Relaxed structures from a DFT study of Ta((CH3)3CN)(HN(CH3)2)(NH2) adsorbed on N-terminated ε-TaN(10-11)

They can include metastable forms and reference structures, such as a clean host or a free molecule. Learned potentials proposed many of the starting structures, and made any amorphous part.

A slab (C6H18N87Ta85), relaxed in rev-vdW-DF2 with the first 98 atoms held:
196
Lattice="14.9646 0 0 -5.2147 13.088 0 0 0 27.5" pbc="T T F"
N 11.251 1.442 6
N 1.955 3.312 6
N 7.623 5.182 6
N -1.673 7.051 6
N 3.996 8.921 6
N 9.664 10.791 6
N 0.368 12.661 6
Ta 7.607 0.112 6.553
Ta 13.276 1.981 6.553
Ta 3.98 3.851 6.553
Ta 9.648 5.721 6.553
Ta 0.352 7.59 6.553
Ta 6.02 9.46 6.553
Ta -3.276 11.33 6.553
N 3.023 0.073 6.961
Ta 1.599 1.541 6.961
N 8.692 1.943 6.961
Ta 7.267 3.411 6.961
N -0.604 3.812 6.961
Ta -2.029 5.281 6.961
N 5.064 5.682 6.961
Ta 3.64 7.15 6.961
N 10.732 7.552 6.961
Ta 9.308 9.02 6.961
N 1.436 9.422 6.961
Ta 0.012 10.89 6.961
N 7.105 11.291 6.961
Ta 5.68 12.76 6.961
Ta 4.886 1.101 7.369
Ta 10.555 2.971 7.369
Ta 1.259 4.841 7.369
Ta 6.927 6.711 7.369
Ta -2.369 8.58 7.369
Ta 3.3 10.45 7.369
Ta 8.968 12.32 7.369
N -0.182 1.239 7.922
N 5.487 3.109 7.922
N 11.155 4.979 7.922
N 1.859 6.848 7.922
N 7.527 8.718 7.922
N -1.769 10.588 7.922
N 3.9 12.457 7.922
N 6.716 0.673 8.447
N 12.385 2.542 8.447
N 3.089 4.412 8.447
N 8.757 6.282 8.447
N -0.539 8.151 8.447
N 5.129 10.021 8.447
N -4.167 11.891 8.447
Ta 8.741 1.212 9
Ta -0.555 3.081 9
Ta 5.113 4.951 9
Ta 10.782 6.821 9
Ta 1.486 8.69 9
Ta 7.154 10.56 9
Ta -2.142 12.43 9
Ta 12.029 0.772 9.408
N 4.157 1.173 9.408
Ta 2.733 2.641 9.408
N 9.826 3.043 9.408
Ta 8.401 4.511 9.408
N 0.529 4.912 9.408
Ta -0.895 6.381 9.408
N 6.198 6.782 9.408
Ta 4.773 8.251 9.408
N -3.098 8.652 9.408
Ta 10.442 10.12 9.408
N 2.57 10.521 9.408
Ta 1.146 11.99 9.408
N 8.239 12.391 9.408
Ta 0.352 0.332 9.816
Ta 6.02 2.201 9.816
Ta 11.689 4.071 9.816
Ta 2.393 5.941 9.816
Ta 8.061 7.811 9.816
Ta -1.235 9.68 9.816
Ta 4.433 11.55 9.816
N 10.248 0.469 10.369
N 0.952 2.339 10.369
N 6.62 4.209 10.369
N 12.289 6.078 10.369
N 2.993 7.948 10.369
N 8.661 9.818 10.369
N -0.635 11.688 10.369
N 7.85 1.772 10.894
N -1.446 3.642 10.894
N 4.223 5.512 10.894
N 9.891 7.382 10.894
N 0.595 9.251 10.894
N 6.263 11.121 10.894
N -3.033 12.991 10.894
Ta 4.206 0.442 11.447
Ta 9.875 2.312 11.447
Ta 0.579 4.181 11.447
Ta 6.247 6.051 11.447
Ta -3.049 7.921 11.447
Ta 2.619 9.79 11.447
Ta 8.288 11.66 11.447
Ta 3.883 3.736 11.847
N 10.952 4.157 11.817
N 14.584 0.404 11.867
Ta 13.17 1.874 11.864
N 5.302 2.272 11.864
Ta 9.533 5.611 11.854
N 1.667 6.004 11.857
Ta 0.252 7.474 11.853
N 7.341 7.872 11.862
Ta 5.927 9.343 11.856
N -1.961 9.742 11.858
Ta -3.372 11.215 11.853
N 3.708 11.612 11.855
Ta 2.295 13.085 11.851
Ta 1.484 1.432 12.268
Ta 7.16 3.324 12.279
Ta 12.832 5.168 12.261
Ta 3.528 7.036 12.268
Ta 9.195 8.915 12.265
Ta -0.102 10.776 12.266
Ta 5.574 12.648 12.264
N 11.383 1.573 12.818
N 2.099 3.444 12.791
N 7.748 5.31 12.816
N -1.535 7.187 12.796
N 4.137 9.047 12.793
N 9.804 10.932 12.795
N 0.508 12.794 12.793
N 3.302 0.961 13.338
N 8.975 2.826 13.344
N -0.314 4.689 13.344
N 5.35 6.567 13.338
N 11.013 8.452 13.323
N 1.714 10.303 13.334
N 7.383 12.182 13.365
Ta 5.376 1.611 13.936
Ta 11.043 3.458 13.86
Ta 1.751 5.335 13.929
Ta 7.449 7.181 13.933
Ta -1.878 9.077 13.935
Ta 3.78 10.933 13.928
Ta 9.446 12.829 13.948
Ta 10.623 6.653 14.239
Ta 8.564 1.015 14.278
N 0.736 1.579 14.321
Ta -0.771 2.916 14.3
N 6.425 3.431 14.307
Ta 4.928 4.77 14.263
N 12.1 5.282 14.298
N 2.81 7.157 14.324
Ta 1.312 8.508 14.271
N 8.484 9.02 14.325
Ta 6.98 10.368 14.274
N -0.824 10.896 14.326
Ta -2.32 12.252 14.275
N 4.817 12.736 14.277
Ta 2.652 2.61 14.594
Ta -0.945 6.341 14.602
Ta 4.706 8.212 14.595
Ta 10.372 10.094 14.592
Ta 1.068 11.954 14.59
Ta 11.893 0.682 14.671
Ta 8.414 4.38 14.744
N 6.805 0.686 15.148
N 8.898 6.292 15.148
N 3.182 4.432 15.164
N -0.44 8.166 15.163
N 5.219 10.044 15.16
N -4.076 11.925 15.161
N 12.409 2.63 15.297
H 12.421 4.718 16.402
Ta 10.639 2.784 16.501
N 8.752 3.451 16.567
N 11.124 0.7 16.753
H 5.194 13.065 16.883
H 6.065 2.999 16.979
H 10.513 6.038 17.166
N 11.912 4.445 17.281
H 11.858 0.534 17.455
H 6.943 1.541 17.46
H 6.998 5.296 17.513
C 6.73 2.579 17.746
H 13.436 3.04 17.736
C 11.291 5.666 17.847
C 8.014 3.403 17.864
H 12.055 6.448 17.991
C 12.93 3.892 18.211
C 7.653 4.839 18.271
H -1.275 4.657 18.443
H 8.543 5.474 18.366
H 9.138 1.708 18.691
H 6.199 2.586 18.711
H 10.836 5.429 18.818
C 8.909 2.759 18.942
H 9.854 3.321 19.076
H 12.443 3.573 19.145
H 7.118 4.835 19.234
H 8.408 2.751 19.923

A slab (C6H18N87Ta85), relaxed in rev-vdW-DF2 with the first 98 atoms held:
196
Lattice="14.9646 0 0 -5.2147 13.088 0 0 0 27.5" pbc="T T F"
N 11.251 1.442 6
N 1.955 3.312 6
N 7.623 5.182 6
N -1.673 7.051 6
N 3.996 8.921 6
N 9.664 10.791 6
N 0.368 12.661 6
Ta 7.607 0.112 6.553
Ta 13.276 1.981 6.553
Ta 3.98 3.851 6.553
Ta 9.648 5.721 6.553
Ta 0.352 7.59 6.553
Ta 6.02 9.46 6.553
Ta -3.276 11.33 6.553
N 3.023 0.073 6.961
Ta 1.599 1.541 6.961
N 8.692 1.943 6.961
Ta 7.267 3.411 6.961
N -0.604 3.812 6.961
Ta -2.029 5.281 6.961
N 5.064 5.682 6.961
Ta 3.64 7.15 6.961
N 10.732 7.552 6.961
Ta 9.308 9.02 6.961
N 1.436 9.422 6.961
Ta 0.012 10.89 6.961
N 7.105 11.291 6.961
Ta 5.68 12.76 6.961
Ta 4.886 1.101 7.369
Ta 10.555 2.971 7.369
Ta 1.259 4.841 7.369
Ta 6.927 6.711 7.369
Ta -2.369 8.58 7.369
Ta 3.3 10.45 7.369
Ta 8.968 12.32 7.369
N -0.182 1.239 7.922
N 5.487 3.109 7.922
N 11.155 4.979 7.922
N 1.859 6.848 7.922
N 7.527 8.718 7.922
N -1.769 10.588 7.922
N 3.9 12.457 7.922
N 6.716 0.673 8.447
N 12.385 2.542 8.447
N 3.089 4.412 8.447
N 8.757 6.282 8.447
N -0.539 8.151 8.447
N 5.129 10.021 8.447
N -4.167 11.891 8.447
Ta 8.741 1.212 9
Ta -0.555 3.081 9
Ta 5.113 4.951 9
Ta 10.782 6.821 9
Ta 1.486 8.69 9
Ta 7.154 10.56 9
Ta -2.142 12.43 9
Ta 12.029 0.772 9.408
N 4.157 1.173 9.408
Ta 2.733 2.641 9.408
N 9.826 3.043 9.408
Ta 8.401 4.511 9.408
N 0.529 4.912 9.408
Ta -0.895 6.381 9.408
N 6.198 6.782 9.408
Ta 4.773 8.251 9.408
N -3.098 8.652 9.408
Ta 10.442 10.12 9.408
N 2.57 10.521 9.408
Ta 1.146 11.99 9.408
N 8.239 12.391 9.408
Ta 0.352 0.332 9.816
Ta 6.02 2.201 9.816
Ta 11.689 4.071 9.816
Ta 2.393 5.941 9.816
Ta 8.061 7.811 9.816
Ta -1.235 9.68 9.816
Ta 4.433 11.55 9.816
N 10.248 0.469 10.369
N 0.952 2.339 10.369
N 6.62 4.209 10.369
N 12.289 6.078 10.369
N 2.993 7.948 10.369
N 8.661 9.818 10.369
N -0.635 11.688 10.369
N 7.85 1.772 10.894
N -1.446 3.642 10.894
N 4.223 5.512 10.894
N 9.891 7.382 10.894
N 0.595 9.251 10.894
N 6.263 11.121 10.894
N -3.033 12.991 10.894
Ta 4.206 0.442 11.447
Ta 9.875 2.312 11.447
Ta 0.579 4.181 11.447
Ta 6.247 6.051 11.447
Ta -3.049 7.921 11.447
Ta 2.619 9.79 11.447
Ta 8.288 11.66 11.447
Ta 3.877 3.735 11.844
Ta 0.252 7.476 11.848
N 7.325 7.892 11.818
N 14.592 0.394 11.859
Ta 13.181 1.867 11.853
N 5.292 2.266 11.855
N 10.956 4.145 11.863
Ta 9.537 5.613 11.864
N 1.671 6.013 11.86
Ta 5.906 9.349 11.854
N -1.962 9.742 11.858
Ta -3.373 11.214 11.852
N 3.713 11.614 11.86
Ta 2.298 13.083 11.857
Ta 1.488 1.43 12.268
Ta 7.162 3.298 12.258
Ta 12.82 5.174 12.267
Ta 3.532 7.068 12.277
Ta 9.203 8.905 12.26
Ta -0.1 10.774 12.268
Ta 5.57 12.654 12.265
N 11.394 1.584 12.794
N 2.103 3.449 12.794
N 7.751 5.31 12.809
N -1.533 7.182 12.792
N 4.121 9.054 12.815
N 9.806 10.925 12.794
N 0.507 12.785 12.793
N 3.3 0.953 13.335
N -0.324 4.702 13.339
N 5.335 6.558 13.328
N 1.723 10.304 13.34
N 7.386 12.185 13.332
N 8.977 2.833 13.36
N 11.017 8.414 13.353
Ta 5.366 1.586 13.923
Ta 11.045 3.489 13.944
Ta 1.767 5.349 13.939
Ta 7.408 7.212 13.87
Ta -1.882 9.076 13.931
Ta 3.822 10.929 13.929
Ta 9.461 12.822 13.936
Ta 8.561 1.02 14.271
N 0.767 1.554 14.327
Ta -0.727 2.909 14.273
N 6.424 3.364 14.271
N 12.066 5.331 14.322
Ta 10.521 6.64 14.313
N 2.796 7.175 14.296
Ta 1.294 8.502 14.257
N 8.485 9.025 14.297
Ta 6.992 10.385 14.256
N -0.821 10.896 14.324
Ta -2.321 12.246 14.27
N 4.855 12.768 14.32
Ta 4.998 4.778 14.354
Ta 11.96 0.751 14.591
Ta 2.661 2.619 14.599
Ta -0.98 6.346 14.591
Ta 10.377 10.08 14.596
Ta 1.077 11.948 14.594
Ta 8.273 4.408 14.659
Ta 4.799 8.123 14.749
N 5.256 10.049 15.143
N 6.804 0.688 15.162
N 12.479 2.58 15.16
N 3.193 4.433 15.172
N -0.453 8.167 15.163
N -4.075 11.909 15.158
N 8.721 6.371 15.298
Ta 6.77 6.276 16.413
N 5.013 7.222 16.564
N 7.629 4.282 16.759
H 6.986 3.491 16.875
H 2.447 6.197 16.861
H 8.596 8.696 16.851
H 2.373 7.965 17.128
H 8.411 4.14 17.41
H 9.17 6.561 17.525
C 2.713 7.006 17.552
H 4.342 4.856 17.83
C 4.221 7.036 17.808
C 8.462 8.421 17.909
N 8.338 6.945 17.998
H 4.345 9.168 18.22
H 7.545 8.892 18.286
C 4.643 5.705 18.46
H 2.179 6.848 18.503
H 9.323 8.783 18.495
H 5.744 5.659 18.62
C 4.546 8.218 18.735
H 5.607 8.21 19.03
H 8.236 5.38 19.42
C 8.305 6.475 19.397
H 4.195 5.584 19.459
H 3.933 8.17 19.648
H 9.206 6.792 19.946
H 7.424 6.894 19.902

A slab (C6H18N87Ta85), relaxed in rev-vdW-DF2 with the first 98 atoms held:
196
Lattice="14.9646 0 0 -5.2147 13.088 0 0 0 27.5" pbc="T T F"
N 11.251 1.442 6
N 1.955 3.312 6
N 7.623 5.182 6
N -1.673 7.051 6
N 3.996 8.921 6
N 9.664 10.791 6
N 0.368 12.661 6
Ta 7.607 0.112 6.553
Ta 13.276 1.981 6.553
Ta 3.98 3.851 6.553
Ta 9.648 5.721 6.553
Ta 0.352 7.59 6.553
Ta 6.02 9.46 6.553
Ta -3.276 11.33 6.553
N 3.023 0.073 6.961
Ta 1.599 1.541 6.961
N 8.692 1.943 6.961
Ta 7.267 3.411 6.961
N -0.604 3.812 6.961
Ta -2.029 5.281 6.961
N 5.064 5.682 6.961
Ta 3.64 7.15 6.961
N 10.732 7.552 6.961
Ta 9.308 9.02 6.961
N 1.436 9.422 6.961
Ta 0.012 10.89 6.961
N 7.105 11.291 6.961
Ta 5.68 12.76 6.961
Ta 4.886 1.101 7.369
Ta 10.555 2.971 7.369
Ta 1.259 4.841 7.369
Ta 6.927 6.711 7.369
Ta -2.369 8.58 7.369
Ta 3.3 10.45 7.369
Ta 8.968 12.32 7.369
N -0.182 1.239 7.922
N 5.487 3.109 7.922
N 11.155 4.979 7.922
N 1.859 6.848 7.922
N 7.527 8.718 7.922
N -1.769 10.588 7.922
N 3.9 12.457 7.922
N 6.716 0.673 8.447
N 12.385 2.542 8.447
N 3.089 4.412 8.447
N 8.757 6.282 8.447
N -0.539 8.151 8.447
N 5.129 10.021 8.447
N -4.167 11.891 8.447
Ta 8.741 1.212 9
Ta -0.555 3.081 9
Ta 5.113 4.951 9
Ta 10.782 6.821 9
Ta 1.486 8.69 9
Ta 7.154 10.56 9
Ta -2.142 12.43 9
Ta 12.029 0.772 9.408
N 4.157 1.173 9.408
Ta 2.733 2.641 9.408
N 9.826 3.043 9.408
Ta 8.401 4.511 9.408
N 0.529 4.912 9.408
Ta -0.895 6.381 9.408
N 6.198 6.782 9.408
Ta 4.773 8.251 9.408
N -3.098 8.652 9.408
Ta 10.442 10.12 9.408
N 2.57 10.521 9.408
Ta 1.146 11.99 9.408
N 8.239 12.391 9.408
Ta 0.352 0.332 9.816
Ta 6.02 2.201 9.816
Ta 11.689 4.071 9.816
Ta 2.393 5.941 9.816
Ta 8.061 7.811 9.816
Ta -1.235 9.68 9.816
Ta 4.433 11.55 9.816
N 10.248 0.469 10.369
N 0.952 2.339 10.369
N 6.62 4.209 10.369
N 12.289 6.078 10.369
N 2.993 7.948 10.369
N 8.661 9.818 10.369
N -0.635 11.688 10.369
N 7.85 1.772 10.894
N -1.446 3.642 10.894
N 4.223 5.512 10.894
N 9.891 7.382 10.894
N 0.595 9.251 10.894
N 6.263 11.121 10.894
N -3.033 12.991 10.894
Ta 4.206 0.442 11.447
Ta 9.875 2.312 11.447
Ta 0.579 4.181 11.447
Ta 6.247 6.051 11.447
Ta -3.049 7.921 11.447
Ta 2.619 9.79 11.447
Ta 8.288 11.66 11.447
N 14.59 0.423 11.842
N 5.292 2.26 11.844
Ta 3.877 3.736 11.848
Ta 2.302 13.082 11.846
Ta 13.169 1.877 11.856
N 10.963 4.137 11.851
Ta 9.549 5.607 11.851
N 1.668 6.004 11.861
Ta 0.252 7.471 11.856
N 7.338 7.874 11.857
Ta 5.925 9.343 11.853
N -1.96 9.743 11.864
Ta -3.367 11.223 11.875
N 3.711 11.609 11.855
Ta 1.496 1.438 12.281
Ta 7.16 3.3 12.263
Ta 12.821 5.167 12.273
Ta 3.525 7.039 12.267
Ta 9.195 8.905 12.269
Ta -0.094 10.771 12.266
Ta 5.56 12.648 12.264
N 11.384 1.57 12.799
N 2.089 3.453 12.777
N 7.764 5.317 12.793
N -1.538 7.179 12.801
N 4.14 9.053 12.794
N 9.789 10.92 12.786
N 0.518 12.786 12.781
N 8.972 2.832 13.333
N -0.333 4.672 13.349
N 5.343 6.573 13.331
N 1.716 10.297 13.335
N 7.369 12.186 13.324
N 3.333 0.943 13.383
N 11.011 8.454 13.355
Ta 5.412 1.591 13.903
Ta 11.034 3.47 13.926
Ta 1.763 5.317 13.937
Ta 7.416 7.215 13.936
Ta -1.88 9.082 13.946
Ta 3.795 10.945 13.932
Ta 9.385 12.797 13.865
Ta 8.573 1.036 14.269
N 0.789 1.537 14.313
N 6.445 3.414 14.324
Ta 4.952 4.768 14.251
N 12.091 5.292 14.326
Ta 10.599 6.646 14.273
N 2.808 7.155 14.323
Ta 1.304 8.503 14.275
N 8.485 9.023 14.341
Ta 6.989 10.388 14.293
N -0.803 10.893 14.33
Ta -2.298 12.227 14.3
N 4.84 12.758 14.326
Ta -0.746 2.959 14.434
Ta 11.933 0.73 14.595
Ta 8.319 4.489 14.598
Ta -0.959 6.327 14.598
Ta 4.699 8.223 14.596
Ta 10.342 10.116 14.581
Ta 1.077 11.954 14.585
Ta 2.728 2.567 14.698
N 6.816 0.699 15.15
N 12.381 2.573 15.185
N 3.217 4.444 15.156
N 8.846 6.309 15.166
N -0.45 8.169 15.163
N 5.228 10.049 15.163
N -4.122 11.994 15.34
Ta 0.736 0.762 16.206
N 2.567 1.528 16.462
N -0.324 2.523 16.749
H 8.595 12.118 16.658
H 5.247 1.616 17.09
H 13.68 2.603 17.088
H 0.218 3.305 17.126
H -0.594 13.06 17.321
N 9.046 12.535 17.511
H 12.607 0.763 17.598
C 4.616 0.993 17.739
H 3.742 3.638 17.652
H 10.426 10.937 17.712
C 3.191 1.537 17.811
C 13.173 0.1 18.27
C 3.203 2.976 18.342
C 9.625 11.416 18.292
H -2.845 12.686 18.376
H 2.179 3.366 18.453
H 8.85 10.669 18.526
C 2.356 0.64 18.738
H 5.062 0.959 18.745
H 7.268 12.436 18.686
H 1.31 1.004 18.807
H 13.591 0.703 19.088
H 10.042 11.796 19.234
H 3.691 3.011 19.328
H 2.751 0.636 19.765

A slab (C6H18N87Ta85), relaxed in rev-vdW-DF2 with the first 98 atoms held:
196
Lattice="14.9646 0 0 -5.2147 13.088 0 0 0 27.5" pbc="T T F"
N 11.251 1.442 6
N 1.955 3.312 6
N 7.623 5.182 6
N -1.673 7.051 6
N 3.996 8.921 6
N 9.664 10.791 6
N 0.368 12.661 6
Ta 7.607 0.112 6.553
Ta 13.276 1.981 6.553
Ta 3.98 3.851 6.553
Ta 9.648 5.721 6.553
Ta 0.352 7.59 6.553
Ta 6.02 9.46 6.553
Ta -3.276 11.33 6.553
N 3.023 0.073 6.961
Ta 1.599 1.541 6.961
N 8.692 1.943 6.961
Ta 7.267 3.411 6.961
N -0.604 3.812 6.961
Ta -2.029 5.281 6.961
N 5.064 5.682 6.961
Ta 3.64 7.15 6.961
N 10.732 7.552 6.961
Ta 9.308 9.02 6.961
N 1.436 9.422 6.961
Ta 0.012 10.89 6.961
N 7.105 11.291 6.961
Ta 5.68 12.76 6.961
Ta 4.886 1.101 7.369
Ta 10.555 2.971 7.369
Ta 1.259 4.841 7.369
Ta 6.927 6.711 7.369
Ta -2.369 8.58 7.369
Ta 3.3 10.45 7.369
Ta 8.968 12.32 7.369
N -0.182 1.239 7.922
N 5.487 3.109 7.922
N 11.155 4.979 7.922
N 1.859 6.848 7.922
N 7.527 8.718 7.922
N -1.769 10.588 7.922
N 3.9 12.457 7.922
N 6.716 0.673 8.447
N 12.385 2.542 8.447
N 3.089 4.412 8.447
N 8.757 6.282 8.447
N -0.539 8.151 8.447
N 5.129 10.021 8.447
N -4.167 11.891 8.447
Ta 8.741 1.212 9
Ta -0.555 3.081 9
Ta 5.113 4.951 9
Ta 10.782 6.821 9
Ta 1.486 8.69 9
Ta 7.154 10.56 9
Ta -2.142 12.43 9
Ta 12.029 0.772 9.408
N 4.157 1.173 9.408
Ta 2.733 2.641 9.408
N 9.826 3.043 9.408
Ta 8.401 4.511 9.408
N 0.529 4.912 9.408
Ta -0.895 6.381 9.408
N 6.198 6.782 9.408
Ta 4.773 8.251 9.408
N -3.098 8.652 9.408
Ta 10.442 10.12 9.408
N 2.57 10.521 9.408
Ta 1.146 11.99 9.408
N 8.239 12.391 9.408
Ta 0.352 0.332 9.816
Ta 6.02 2.201 9.816
Ta 11.689 4.071 9.816
Ta 2.393 5.941 9.816
Ta 8.061 7.811 9.816
Ta -1.235 9.68 9.816
Ta 4.433 11.55 9.816
N 10.248 0.469 10.369
N 0.952 2.339 10.369
N 6.62 4.209 10.369
N 12.289 6.078 10.369
N 2.993 7.948 10.369
N 8.661 9.818 10.369
N -0.635 11.688 10.369
N 7.85 1.772 10.894
N -1.446 3.642 10.894
N 4.223 5.512 10.894
N 9.891 7.382 10.894
N 0.595 9.251 10.894
N 6.263 11.121 10.894
N -3.033 12.991 10.894
Ta 4.206 0.442 11.447
Ta 9.875 2.312 11.447
Ta 0.579 4.181 11.447
Ta 6.247 6.051 11.447
Ta -3.049 7.921 11.447
Ta 2.619 9.79 11.447
Ta 8.288 11.66 11.447
Ta 0.255 7.476 11.848
N 7.325 7.896 11.817
N 14.591 0.394 11.858
Ta 13.179 1.867 11.853
N 5.295 2.264 11.855
Ta 3.881 3.736 11.851
N 10.956 4.144 11.867
Ta 9.542 5.613 11.864
N 1.675 6.012 11.864
Ta 5.905 9.35 11.854
N -1.961 9.743 11.857
Ta -3.375 11.213 11.853
N 3.713 11.612 11.862
Ta 2.299 13.082 11.856
Ta 1.484 1.427 12.266
Ta 7.161 3.3 12.264
Ta 12.821 5.172 12.268
Ta 3.532 7.063 12.279
Ta 9.204 8.908 12.261
Ta -0.1 10.776 12.268
Ta 5.567 12.655 12.265
N 11.391 1.584 12.795
N 2.095 3.445 12.793
N 7.756 5.312 12.818
N -1.529 7.183 12.791
N 4.12 9.049 12.816
N 9.802 10.926 12.795
N 0.51 12.786 12.793
N 3.301 0.954 13.334
N -0.326 4.7 13.338
N 5.347 6.565 13.344
N 11.023 8.428 13.344
N 1.722 10.306 13.338
N 7.386 12.191 13.323
N 8.97 2.833 13.365
Ta 5.367 1.585 13.928
Ta 11.033 3.481 13.948
Ta 1.748 5.35 13.936
Ta 7.416 7.198 13.861
Ta -1.876 9.075 13.929
Ta 3.821 10.92 13.933
Ta 9.459 12.817 13.935
Ta 6.995 10.392 14.239
Ta 8.567 1.019 14.274
N 0.763 1.547 14.326
Ta -0.733 2.904 14.275
N 6.404 3.387 14.277
Ta 4.936 4.755 14.278
N 12.073 5.318 14.321
Ta 10.566 6.655 14.3
N 2.797 7.171 14.307
Ta 1.301 8.509 14.264
N 8.472 9.022 14.298
N -0.818 10.897 14.324
Ta -2.316 12.247 14.271
N 4.857 12.759 14.325
Ta 11.959 0.745 14.592
Ta 2.655 2.605 14.59
Ta -0.976 6.35 14.594
Ta 10.392 10.08 14.602
Ta 1.079 11.951 14.595
Ta 8.265 4.421 14.671
Ta 4.786 8.119 14.743
N 3.177 4.426 15.148
N 5.27 10.031 15.148
N 6.806 0.696 15.16
N 12.475 2.577 15.161
N -0.446 8.172 15.164
N -4.067 11.906 15.163
N 8.782 6.369 15.297
H 8.791 8.461 16.403
Ta 7.013 6.524 16.501
N 5.125 7.187 16.566
N 7.496 4.44 16.753
H 6.78 3.717 16.882
H 2.453 6.678 16.974
H 6.88 9.78 17.159
N 8.281 8.188 17.281
H 8.229 4.272 17.455
H 3.358 5.25 17.494
H 3.326 9.006 17.489
H 9.806 6.787 17.74
C 3.121 6.29 17.755
C 7.656 9.409 17.844
C 4.387 7.143 17.863
H 8.418 10.192 17.99
C 9.296 7.636 18.214
C 3.997 8.577 18.249
H 4.874 9.234 18.325
H 10.052 8.403 18.451
H 5.554 5.487 18.711
H 2.583 6.307 18.716
H 7.197 9.173 18.814
C 5.293 6.533 18.952
H 6.219 7.122 19.09
H 8.806 7.315 19.145
H 3.469 8.577 19.216
H 4.783 6.515 19.929
